Relaxed point defects in Te5Sr6Sb2Mg2 (P-3m1)

Each is one defect in a periodic cell, named by the atoms that it adds and removes. Nearby atoms may have rearranged, and its site needn't be the most stable one. Unless it was free, the lattice is the bulk crystal's, which may come from another functional.

One Te vacancy (Mg14Sb14Sr42Te34), relaxed in r2SCAN+rVV10:
104
Lattice="-9.3787 -8.1222 0 7.034 20.3054 0 -4.6893 0 -27.4577" pbc="T T T"
Sr -7.034 -1.362 -25.545
Sr -9.378 2.708 -25.531
Sr -4.692 2.705 -25.537
Sr -7.026 6.773 -25.545
Sr -2.345 6.773 -25.537
Sr -4.697 10.834 -25.545
Sr -2.341 14.89 -25.537
Te -9.378 -2.707 -23.603
Te -7.035 1.349 -23.603
Te -4.689 5.415 -23.604
Te -7.034 9.476 -23.605
Te -2.349 9.479 -23.603
Te -4.689 13.537 -23.603
Te 0.005 13.539 -23.602
Sr -9.38 0 -21.669
Sr -4.689 0 -21.668
Sr -7.033 4.06 -21.669
Sr -2.344 4.061 -21.669
Sr -4.69 8.123 -21.668
Sr -2.343 12.185 -21.669
Sr 0.001 16.245 -21.668
Te -7.034 -1.353 -19.66
Te -4.688 2.707 -19.661
Te -7.034 6.768 -19.66
Te -2.345 6.769 -19.66
Te -4.689 10.83 -19.66
Te 0 10.83 -19.66
Te -2.344 14.892 -19.66
Sr -9.379 0 -17.654
Sr -4.689 0 -17.654
Sr -7.034 4.061 -17.654
Sr -2.345 4.061 -17.654
Sr -4.69 8.122 -17.654
Sr -2.344 12.184 -17.655
Sr 0 16.244 -17.654
Sb -9.379 -2.708 -15.631
Sb -7.034 1.353 -15.631
Sb -2.344 1.355 -15.631
Sb -4.69 5.415 -15.631
Sb -2.345 9.476 -15.632
Sb 0 13.537 -15.631
Sb 2.345 17.598 -15.631
Mg -9.378 -5.415 -14.721
Mg -7.035 -1.354 -14.721
Mg -4.689 2.708 -14.722
Mg -2.345 6.769 -14.722
Mg -4.689 10.831 -14.722
Mg 0 10.829 -14.722
Mg 2.344 14.892 -14.721
Mg -9.38 -2.709 -12.73
Mg -7.034 1.352 -12.73
Mg -2.344 1.355 -12.73
Mg -4.691 5.415 -12.73
Mg -2.345 9.475 -12.731
Mg 0 13.535 -12.73
Mg 2.345 17.598 -12.73
Sb -9.377 -5.415 -11.82
Sb -7.034 -1.356 -11.82
Sb -4.69 2.707 -11.821
Sb -2.347 6.768 -11.821
Sb -4.688 10.831 -11.821
Sb 0.001 10.827 -11.821
Sb 2.343 14.891 -11.82
Sr -7.034 -4.061 -9.79
Sr -4.688 -0.001 -9.799
Sr -2.345 4.062 -9.798
Sr -4.695 8.127 -9.8
Sr -0.002 8.114 -9.8
Sr -2.337 12.185 -9.8
Sr 2.344 12.182 -9.798
Te -4.691 -2.684 -7.783
Te -7.032 1.353 -7.795
Te -2.346 1.356 -7.796
Te -4.691 5.412 -7.795
Te -0.02 5.401 -7.782
Te -2.345 9.476 -7.801
Te 0.021 13.526 -7.782
Sr -7.034 -4.061 -5.796
Sr -4.689 0.062 -5.763
Sr -2.399 4.03 -5.762
Sr -4.695 8.129 -5.798
Sr -0.003 8.113 -5.797
Sr -2.337 12.185 -5.797
Sr 2.398 12.15 -5.763
Te -7.025 -1.347 -3.87
Te -2.349 -1.343 -3.871
Te -0.01 2.712 -3.87
Te -2.353 6.761 -3.872
Te 0.01 10.826 -3.872
Te 2.347 14.879 -3.87
Sr -2.392 1.383 -1.977
Sr -4.69 5.359 -1.977
Sr 2.393 9.503 -1.978
Sr -4.685 -2.715 -1.938
Sr 0.003 5.422 -1.939
Sr -2.345 9.476 -1.94
Sr -0.007 13.536 -1.939
Te -7.034 -4.061 -0.009
Te -4.688 0.003 -0.016
Te -0.025 0.011 -0.029
Te -2.348 4.061 -0.016
Te 0.022 8.138 -0.028
Te 2.347 12.181 -0.015
Te 4.692 16.217 -0.028
